Relaxed structures: Pm-3m ThTe(100) on Pm-3m CsPbF3(100)

8 cells of ThTe(100) on 5 of CsPbF3(100), with [01-1] along [012]; the film is strained by −1.5% and −1.5% in the plane and +1.5% along its normal. The learned potential PET-MAD placed the film on the substrate, for up to three pairs of terminations. DFT then relaxed up to 6 Å on each side of the interface, with the rest of the substrate held and the rest of the film rigid, and the same atoms of each slab alone.

The interface (20 Cs, 60 F, 20 Pb, 24 Te and 24 Th atoms), relaxed in r2SCAN+rVV10:
148
Lattice="4.8015 9.603 0 -9.603 4.8015 0 0 0 43.2" pbc="T T F"
F -2.426 2.401 6.809
F -7.227 7.202 6.809
F -2.426 7.202 6.809
F 2.376 7.202 6.809
F -2.426 12.004 6.809
Cs -9.581 4.804 6.973
Cs -4.78 4.804 6.973
Cs 0.022 4.804 6.973
Cs -4.78 9.606 6.973
Cs 0.022 9.606 6.973
F 0.057 2.371 8.994
F -7.257 4.824 9
F -2.455 4.824 9
F 2.346 4.824 9
F -4.745 7.172 8.994
F 0.057 7.172 8.994
F -2.455 9.626 9
F 2.346 9.626 9
F -4.745 11.974 8.994
F 0.057 11.974 8.994
Pb -2.368 2.416 9.108
Pb -7.169 7.218 9.108
Pb -2.368 7.218 9.108
Pb 2.434 7.218 9.108
Pb -2.368 12.019 9.108
Cs 0 0 11.649
F -2.401 2.401 11.649
Cs -4.801 4.801 11.649
Cs 0 4.801 11.649
F -7.202 7.202 11.649
F -2.401 7.202 11.649
F 2.401 7.202 11.649
Cs -4.801 9.603 11.649
Cs 0 9.603 11.649
F -2.401 12.004 11.649
F -4.801 2.401 14.049
Pb -2.401 2.401 14.049
F 0 2.401 14.049
F -7.202 4.801 14.049
F -2.401 4.801 14.049
F 2.401 4.801 14.049
Pb -7.202 7.202 14.049
F -4.801 7.202 14.049
Pb -2.401 7.202 14.049
F 0 7.202 14.049
Pb 2.401 7.202 14.049
F -2.401 9.603 14.049
F 2.401 9.603 14.049
F -4.801 12.004 14.049
Pb -2.401 12.004 14.049
Cs 0 0 16.45
F -2.401 2.401 16.45
Cs -4.801 4.801 16.45
Cs 0 4.801 16.45
F -7.202 7.202 16.45
F -2.401 7.202 16.45
F 2.401 7.202 16.45
Cs -4.801 9.603 16.45
Cs 0 9.603 16.45
F -2.401 12.004 16.45
F -4.801 2.401 18.851
Pb -2.401 2.401 18.851
F 0 2.401 18.851
F -7.202 4.801 18.851
F -2.401 4.801 18.851
F 2.401 4.801 18.851
Pb -7.202 7.202 18.851
F -4.801 7.202 18.851
Pb -2.401 7.202 18.851
F 0 7.202 18.851
Pb 2.401 7.202 18.851
F -2.401 9.603 18.851
F 2.401 9.603 18.851
F -4.801 12.004 18.851
Pb -2.401 12.004 18.851
Cs -4.941 4.937 21.008
Cs 0.147 4.862 20.976
Cs -4.766 9.452 20.994
Cs -0.144 9.329 21.123
F -6.878 7.227 21.182
F 2.095 7.315 21.175
F -2.441 7.463 21.194
F -2.335 12.249 21.206
Cs -4.605 14.235 21.151
F -2.47 3.161 21.338
F -0.18 2.262 22.982
Pb -2.21 2.731 23.48
Pb -7.467 8.506 24.318
Pb -5.452 11.347 24.46
Pb -1.792 5.626 24.637
Pb 1.141 6.537 24.927
F -4.155 4.181 25.908
F -6.367 5.727 25.924
F 1.523 10.142 25.931
F -2.991 13.029 25.915
F -4.831 8.046 26.038
F -1.978 9.143 26.048
F 4.201 9.567 26.056
F -0.71 11.529 26.103
F -1.5 2.586 26.201
Th -2.736 11.033 27.038
Th 0.123 4.046 27.145
Th -8.286 5.341 27.1
Th -4.419 6.147 27.134
Th -3.551 2.413 27.247
Th -1.047 7.352 27.246
Th 2.451 8.435 27.185
Th -6.076 9.694 27.249
Te -5.965 3.812 29.017
Te -3.532 8.591 29.145
Te -4.774 12.218 29.144
Te -1.122 1.367 29.184
Te -2.324 4.934 29.184
Te 1.265 6.183 29.243
Te -7.116 7.375 29.224
Te 0.071 9.77 29.172
Th -8.322 5 31.042
Th -2.355 11.003 31.011
Th -3.551 2.569 31.078
Th 0.054 3.787 31.097
Th -4.72 6.172 31.063
Th -1.136 7.402 31.105
Th 2.475 8.573 31.087
Th -5.937 9.77 31.098
Te -1.135 1.382 32.991
Te -5.936 3.783 32.991
Te -2.335 4.983 32.991
Te 1.266 6.183 32.991
Te -7.137 7.384 32.991
Te -3.536 8.584 32.991
Te 0.065 9.784 32.991
Te -4.736 12.185 32.991
Th -3.541 2.576 35.056
Th 0.06 3.777 35.056
Th -8.342 4.977 35.056
Th -4.741 6.177 35.056
Th -1.14 7.378 35.056
Th 2.461 8.578 35.056
Th -5.942 9.778 35.056
Th -2.34 10.979 35.056
Te -1.141 1.379 36.803
Te -5.943 3.78 36.803
Te -2.341 4.98 36.803
Te 1.26 6.181 36.803
Te -7.143 7.381 36.803
Te -3.542 8.581 36.803
Te 0.059 9.782 36.803
Te -4.742 12.182 36.803

The strained slab of Pm-3m ThTe(100) alone (24 Te and 24 Th atoms), relaxed in r2SCAN+rVV10:
48
Lattice="4.8015 9.603 0 -9.603 4.8015 0 0 0 23.04" pbc="T T F"
Th -3.066 3.053 6.739
Th 0.535 4.253 6.739
Th -7.868 5.454 6.739
Th -4.266 6.655 6.739
Th -0.665 7.855 6.739
Th 2.936 9.055 6.739
Th -5.467 10.256 6.739
Th -1.865 11.456 6.739
Te -0.665 1.853 8.567
Te -5.466 4.254 8.567
Te -1.865 5.454 8.567
Te 1.736 6.654 8.567
Te -6.667 7.855 8.567
Te -3.066 9.055 8.567
Te 0.535 10.255 8.567
Te -4.266 12.656 8.567
Th -3.066 3.053 10.505
Th 0.535 4.253 10.505
Th -7.867 5.454 10.505
Th -4.266 6.654 10.505
Th -0.665 7.854 10.505
Th 2.936 9.055 10.505
Th -5.466 10.255 10.505
Th -1.865 11.455 10.505
Te -0.665 1.852 12.441
Te -5.467 4.253 12.441
Te -1.866 5.453 12.441
Te 1.735 6.654 12.441
Te -6.667 7.854 12.441
Te -3.066 9.054 12.441
Te 0.535 10.255 12.441
Te -4.267 12.655 12.441
Th -3.071 3.046 14.507
Th 0.53 4.247 14.507
Th -7.873 5.447 14.507
Th -4.272 6.647 14.507
Th -0.67 7.848 14.507
Th 2.931 9.048 14.507
Th -5.472 10.249 14.507
Th -1.871 11.449 14.507
Te -0.671 1.849 16.254
Te -5.473 4.25 16.254
Te -1.872 5.45 16.254
Te 1.729 6.651 16.254
Te -6.673 7.851 16.254
Te -3.072 9.052 16.254
Te 0.529 10.252 16.254
Te -4.273 12.653 16.254
